Relaxed structures from a DFT study of the step Cl* + H* → HCl(g) (with one atom from each of two neighbouring top atoms that aren't dimerised (SiH-Cl and SiH-H); each site atom also has an outer H) on otherwise H-covered Si(001)-2×1

They can include metastable forms, forms that only their symmetry keeps from distorting, and reference structures, such as a clean host or a free molecule. Many lattices were held, and may come from another functional. Learned potentials proposed many of the starting structures, and made any amorphous part.

A slab (1 Cl, 49 H and 112 Si atoms), relaxed in r2SCAN+rVV10 with the first 64 atoms held:
162
Lattice="15.3748 0 0 0 15.3748 0 0 0 21" pbc="T T F"
H 1.922 0.789 4.75
H 5.766 0.789 4.75
H 9.609 0.789 4.75
H 13.453 0.789 4.75
H 1.922 3.055 4.75
H 5.766 3.055 4.75
H 9.609 3.055 4.75
H 13.453 3.055 4.75
H 1.922 4.633 4.75
H 5.766 4.633 4.75
H 9.609 4.633 4.75
H 13.453 4.633 4.75
H 1.922 6.899 4.75
H 5.766 6.899 4.75
H 9.609 6.899 4.75
H 13.453 6.899 4.75
H 1.922 8.476 4.75
H 5.766 8.476 4.75
H 9.609 8.476 4.75
H 13.453 8.476 4.75
H 1.922 10.742 4.75
H 5.766 10.742 4.75
H 9.609 10.742 4.75
H 13.453 10.742 4.75
H 1.922 12.32 4.75
H 5.766 12.32 4.75
H 9.609 12.32 4.75
H 13.453 12.32 4.75
H 1.922 14.586 4.75
H 5.766 14.586 4.75
H 9.609 14.586 4.75
H 13.453 14.586 4.75
Si 1.922 1.922 5.718
Si 5.766 1.922 5.718
Si 9.609 1.922 5.718
Si 13.453 1.922 5.718
Si 1.922 5.766 5.718
Si 5.766 5.766 5.718
Si 9.609 5.766 5.718
Si 13.453 5.766 5.718
Si 1.922 9.609 5.718
Si 5.766 9.609 5.718
Si 9.609 9.609 5.718
Si 13.453 9.609 5.718
Si 1.922 13.453 5.718
Si 5.766 13.453 5.718
Si 9.609 13.453 5.718
Si 13.453 13.453 5.718
Si 0 1.922 7.077
Si 3.844 1.922 7.077
Si 7.687 1.922 7.077
Si 11.531 1.922 7.077
Si 0 5.766 7.077
Si 3.844 5.766 7.077
Si 7.687 5.766 7.077
Si 11.531 5.766 7.077
Si 0 9.609 7.077
Si 3.844 9.609 7.077
Si 7.687 9.609 7.077
Si 11.531 9.609 7.077
Si 0 13.453 7.077
Si 3.844 13.453 7.077
Si 7.687 13.453 7.077
Si 11.531 13.453 7.077
Si 3.878 0 8.434
Si 7.655 0 8.434
Si 11.564 0 8.433
Si 15.342 0 8.433
Si 3.87 3.84 8.424
Si 7.667 3.848 8.442
Si 11.551 3.848 8.442
Si 15.348 3.839 8.423
Si 3.875 7.687 8.432
Si 7.652 7.687 8.434
Si 11.566 7.687 8.434
Si 15.343 7.687 8.43
Si 3.87 11.535 8.424
Si 7.668 11.527 8.442
Si 11.551 11.527 8.442
Si 15.348 11.536 8.423
Si 1.922 0 9.705
Si 9.609 0 9.707
Si 1.921 3.841 9.702
Si 1.921 7.687 9.704
Si 9.609 7.687 9.706
Si 1.921 11.534 9.702
Si 13.461 3.827 9.849
Si 9.608 3.879 9.756
Si 9.608 11.495 9.756
Si 13.461 11.548 9.849
Si 5.767 0 9.877
Si 13.453 0 9.875
Si 5.758 3.828 9.851
Si 5.763 7.688 9.873
Si 13.457 7.687 9.87
Si 5.758 11.547 9.851
Si 1.922 1.921 11.018
Si 9.61 1.925 11.025
Si 1.92 5.763 11.014
Si 1.92 9.612 11.014
Si 9.61 13.45 11.025
Si 1.922 13.453 11.018
Si 9.614 5.826 11.091
Si 9.614 9.549 11.091
Si 5.749 5.737 11.242
Si 13.469 5.737 11.237
Si 5.749 9.638 11.242
Si 13.47 9.638 11.236
Si 5.766 1.923 11.276
Si 13.454 1.922 11.273
Si 5.766 13.452 11.276
Si 13.454 13.453 11.273
Si 0.11 1.922 12.511
Si 3.733 1.923 12.512
Si 7.799 1.923 12.518
Si 11.422 1.922 12.516
Si 7.751 5.744 12.523
Si 0.106 5.76 12.501
Si 3.731 5.762 12.503
Si 11.479 5.758 12.518
Si 0.106 9.614 12.5
Si 3.731 9.612 12.503
Si 7.751 9.631 12.524
Si 11.48 9.617 12.517
Si 0.111 13.453 12.511
Si 3.733 13.452 12.512
Si 7.8 13.451 12.518
Si 11.423 13.453 12.517
Si 0.718 0 13.729
Si 3.126 0 13.729
Si 8.406 0 13.736
Si 10.815 0 13.735
Si 0.716 3.845 13.727
Si 3.124 3.845 13.728
Si 10.823 3.845 13.739
Si 0.711 7.687 13.711
Si 3.114 7.687 13.713
Si 0.716 11.529 13.727
Si 3.124 11.529 13.728
Si 10.823 11.529 13.739
Si 8.409 3.839 13.751
Si 7.369 7.687 13.791
Si 11.676 7.688 13.838
Si 8.409 11.536 13.751
H 5.897 7.687 14.026
H 13.057 7.688 14.404
H 10.728 7.688 14.976
H 0.183 0 15.122
H 3.66 0.001 15.123
H 7.872 -0.001 15.13
H 11.35 0.001 15.129
H 0.179 3.847 15.119
H 3.66 3.848 15.121
H 7.88 3.83 15.145
H 11.351 3.836 15.134
H 0.194 7.687 15.11
H 3.624 7.687 15.115
H 0.179 11.527 15.12
H 3.66 11.526 15.121
H 7.88 11.545 15.145
H 11.352 11.539 15.134
Cl 8.154 7.686 15.707

A slab (1 Cl, 49 H and 112 Si atoms), relaxed in rev-vdW-DF2 with the first 64 atoms held:
162
Lattice="15.3748 0 0 0 15.3748 0 0 0 21" pbc="T T F"
H 1.922 0.789 4.75
H 5.766 0.789 4.75
H 9.609 0.789 4.75
H 13.453 0.789 4.75
H 1.922 3.055 4.75
H 5.766 3.055 4.75
H 9.609 3.055 4.75
H 13.453 3.055 4.75
H 1.922 4.633 4.75
H 5.766 4.633 4.75
H 9.609 4.633 4.75
H 13.453 4.633 4.75
H 1.922 6.899 4.75
H 5.766 6.899 4.75
H 9.609 6.899 4.75
H 13.453 6.899 4.75
H 1.922 8.476 4.75
H 5.766 8.476 4.75
H 9.609 8.476 4.75
H 13.453 8.476 4.75
H 1.922 10.742 4.75
H 5.766 10.742 4.75
H 9.609 10.742 4.75
H 13.453 10.742 4.75
H 1.922 12.32 4.75
H 5.766 12.32 4.75
H 9.609 12.32 4.75
H 13.453 12.32 4.75
H 1.922 14.586 4.75
H 5.766 14.586 4.75
H 9.609 14.586 4.75
H 13.453 14.586 4.75
Si 1.922 1.922 5.718
Si 5.766 1.922 5.718
Si 9.609 1.922 5.718
Si 13.453 1.922 5.718
Si 1.922 5.766 5.718
Si 5.766 5.766 5.718
Si 9.609 5.766 5.718
Si 13.453 5.766 5.718
Si 1.922 9.609 5.718
Si 5.766 9.609 5.718
Si 9.609 9.609 5.718
Si 13.453 9.609 5.718
Si 1.922 13.453 5.718
Si 5.766 13.453 5.718
Si 9.609 13.453 5.718
Si 13.453 13.453 5.718
Si 0 1.922 7.077
Si 3.844 1.922 7.077
Si 7.687 1.922 7.077
Si 11.531 1.922 7.077
Si 0 5.766 7.077
Si 3.844 5.766 7.077
Si 7.687 5.766 7.077
Si 11.531 5.766 7.077
Si 0 9.609 7.077
Si 3.844 9.609 7.077
Si 7.687 9.609 7.077
Si 11.531 9.609 7.077
Si 0 13.453 7.077
Si 3.844 13.453 7.077
Si 7.687 13.453 7.077
Si 11.531 13.453 7.077
Si 3.878 0 8.446
Si 7.654 0 8.445
Si 11.565 0 8.444
Si 15.342 0 8.445
Si 3.869 3.839 8.435
Si 15.349 3.839 8.434
Si 3.876 7.687 8.443
Si 7.651 7.687 8.445
Si 11.568 7.687 8.445
Si 15.344 7.687 8.442
Si 3.869 11.535 8.435
Si 15.349 11.536 8.434
Si 7.668 3.848 8.453
Si 11.55 3.848 8.453
Si 7.668 11.527 8.453
Si 11.55 11.527 8.453
Si 1.922 0 9.727
Si 9.609 0 9.728
Si 1.921 3.841 9.725
Si 1.922 7.687 9.727
Si 9.609 7.687 9.725
Si 1.921 11.534 9.725
Si 9.608 3.88 9.778
Si 9.609 11.494 9.778
Si 5.767 0 9.897
Si 13.453 0 9.894
Si 5.757 3.826 9.868
Si 13.462 3.827 9.867
Si 5.763 7.687 9.894
Si 13.458 7.687 9.89
Si 5.757 11.548 9.868
Si 13.462 11.548 9.867
Si 1.921 5.763 11.047
Si 1.921 9.612 11.047
Si 1.922 1.921 11.051
Si 9.61 1.925 11.056
Si 9.615 5.827 11.122
Si 9.615 9.547 11.122
Si 9.611 13.449 11.056
Si 1.922 13.453 11.051
Si 5.766 1.923 11.303
Si 13.454 1.922 11.3
Si 5.749 5.735 11.268
Si 13.469 5.736 11.264
Si 5.749 9.64 11.269
Si 13.47 9.639 11.263
Si 5.766 13.452 11.303
Si 13.454 13.453 11.3
Si 0.103 5.76 12.54
Si 3.735 5.762 12.543
Si 0.103 9.614 12.54
Si 3.736 9.612 12.544
Si 0.107 1.922 12.552
Si 3.736 1.923 12.553
Si 7.797 1.923 12.557
Si 11.425 1.922 12.555
Si 7.749 5.741 12.561
Si 11.482 5.759 12.557
Si 7.749 9.633 12.561
Si 11.482 9.616 12.557
Si 0.107 13.452 12.551
Si 3.736 13.452 12.553
Si 7.797 13.452 12.556
Si 11.425 13.453 12.555
Si 0.713 0 13.781
Si 3.13 0 13.782
Si 8.403 0 13.787
Si 10.82 0 13.786
Si 0.712 3.846 13.78
Si 3.129 3.846 13.781
Si 8.406 3.838 13.803
Si 10.828 3.845 13.789
Si 0.707 7.687 13.762
Si 3.118 7.687 13.765
Si 7.357 7.688 13.832
Si 0.712 11.529 13.78
Si 3.129 11.529 13.781
Si 8.406 11.537 13.803
Si 10.828 11.53 13.789
Si 11.682 7.687 13.89
H 5.873 7.688 14.071
H 13.075 7.687 14.458
H 10.724 7.688 15.036
H 0.167 -0.001 15.184
H 3.676 0.001 15.185
H 7.856 -0.001 15.19
H 11.366 0.001 15.188
H 0.163 3.848 15.181
H 3.677 3.849 15.183
H 7.864 3.83 15.206
H 11.368 3.835 15.194
H 0.179 7.687 15.171
H 3.633 7.687 15.178
H 0.163 11.525 15.181
H 3.677 11.526 15.183
H 7.864 11.545 15.206
H 11.368 11.54 15.194
Cl 8.139 7.687 15.771

A slab (1 Cl, 49 H and 112 Si atoms), relaxed in PBEsol with the first 64 atoms held:
162
Lattice="15.3748 0 0 0 15.3748 0 0 0 21" pbc="T T F"
H 1.922 0.789 4.75
H 5.766 0.789 4.75
H 9.609 0.789 4.75
H 13.453 0.789 4.75
H 1.922 3.055 4.75
H 5.766 3.055 4.75
H 9.609 3.055 4.75
H 13.453 3.055 4.75
H 1.922 4.633 4.75
H 5.766 4.633 4.75
H 9.609 4.633 4.75
H 13.453 4.633 4.75
H 1.922 6.899 4.75
H 5.766 6.899 4.75
H 9.609 6.899 4.75
H 13.453 6.899 4.75
H 1.922 8.476 4.75
H 5.766 8.476 4.75
H 9.609 8.476 4.75
H 13.453 8.476 4.75
H 1.922 10.742 4.75
H 5.766 10.742 4.75
H 9.609 10.742 4.75
H 13.453 10.742 4.75
H 1.922 12.32 4.75
H 5.766 12.32 4.75
H 9.609 12.32 4.75
H 13.453 12.32 4.75
H 1.922 14.586 4.75
H 5.766 14.586 4.75
H 9.609 14.586 4.75
H 13.453 14.586 4.75
Si 1.922 1.922 5.718
Si 5.766 1.922 5.718
Si 9.609 1.922 5.718
Si 13.453 1.922 5.718
Si 1.922 5.766 5.718
Si 5.766 5.766 5.718
Si 9.609 5.766 5.718
Si 13.453 5.766 5.718
Si 1.922 9.609 5.718
Si 5.766 9.609 5.718
Si 9.609 9.609 5.718
Si 13.453 9.609 5.718
Si 1.922 13.453 5.718
Si 5.766 13.453 5.718
Si 9.609 13.453 5.718
Si 13.453 13.453 5.718
Si 0 1.922 7.077
Si 3.844 1.922 7.077
Si 7.687 1.922 7.077
Si 11.531 1.922 7.077
Si 0 5.766 7.077
Si 3.844 5.766 7.077
Si 7.687 5.766 7.077
Si 11.531 5.766 7.077
Si 0 9.609 7.077
Si 3.844 9.609 7.077
Si 7.687 9.609 7.077
Si 11.531 9.609 7.077
Si 0 13.453 7.077
Si 3.844 13.453 7.077
Si 7.687 13.453 7.077
Si 11.531 13.453 7.077
Si 3.88 0 8.434
Si 7.652 0 8.432
Si 11.566 0 8.432
Si 15.34 0 8.432
Si 3.871 3.84 8.423
Si 7.667 3.848 8.442
Si 11.551 3.848 8.442
Si 15.347 3.839 8.422
Si 3.878 7.687 8.432
Si 7.649 7.687 8.433
Si 11.57 7.687 8.433
Si 15.342 7.687 8.43
Si 3.871 11.535 8.423
Si 7.667 11.527 8.442
Si 11.551 11.527 8.442
Si 15.347 11.535 8.423
Si 1.922 0 9.702
Si 9.609 0 9.702
Si 1.922 3.842 9.701
Si 1.922 7.687 9.703
Si 9.609 7.687 9.7
Si 1.922 11.533 9.702
Si 5.758 3.827 9.85
Si 13.461 3.827 9.848
Si 9.609 3.881 9.756
Si 5.758 11.547 9.85
Si 9.609 11.493 9.756
Si 13.461 11.548 9.848
Si 5.767 0 9.877
Si 13.453 0 9.874
Si 5.763 7.687 9.875
Si 13.458 7.687 9.872
Si 1.922 1.921 11.018
Si 9.61 1.924 11.023
Si 1.921 5.764 11.017
Si 1.922 9.611 11.017
Si 1.923 13.453 11.018
Si 9.611 13.45 11.023
Si 9.615 5.828 11.09
Si 9.615 9.547 11.09
Si 5.75 5.737 11.241
Si 13.47 5.737 11.236
Si 5.75 9.638 11.241
Si 13.47 9.638 11.235
Si 5.766 1.923 11.273
Si 13.454 1.922 11.269
Si 5.766 13.451 11.273
Si 13.454 13.453 11.27
Si 0.109 1.922 12.508
Si 3.734 1.923 12.509
Si 7.799 1.922 12.513
Si 11.424 1.921 12.51
Si 7.751 5.743 12.52
Si 0.105 5.761 12.5
Si 3.735 5.762 12.503
Si 11.481 5.759 12.516
Si 0.105 9.614 12.499
Si 3.735 9.612 12.503
Si 7.751 9.631 12.521
Si 11.481 9.616 12.516
Si 0.11 13.453 12.507
Si 3.735 13.452 12.509
Si 7.799 13.452 12.512
Si 11.424 13.454 12.511
Si 0.722 0 13.722
Si 3.122 0 13.723
Si 8.41 0 13.727
Si 10.811 0 13.726
Si 0.721 3.844 13.721
Si 3.12 3.845 13.722
Si 8.415 3.836 13.741
Si 10.82 3.844 13.728
Si 0.714 7.687 13.708
Si 3.116 7.687 13.711
Si 0.721 11.53 13.721
Si 3.121 11.53 13.722
Si 8.415 11.538 13.741
Si 10.82 11.531 13.728
Si 7.354 7.687 13.784
Si 11.677 7.687 13.839
H 5.861 7.687 14.012
H 13.075 7.688 14.407
H 10.709 7.688 14.983
H 0.188 -0.001 15.13
H 3.655 0.001 15.131
H 7.876 -0.001 15.136
H 11.345 0.001 15.134
H 0.185 3.845 15.129
H 3.655 3.846 15.13
H 11.345 3.833 15.139
H 0.188 7.687 15.119
H 3.629 7.687 15.127
H 0.185 11.528 15.128
H 3.655 11.529 15.13
H 11.345 11.543 15.139
H 7.888 3.828 15.151
H 7.888 11.546 15.151
Cl 8.139 7.686 15.709
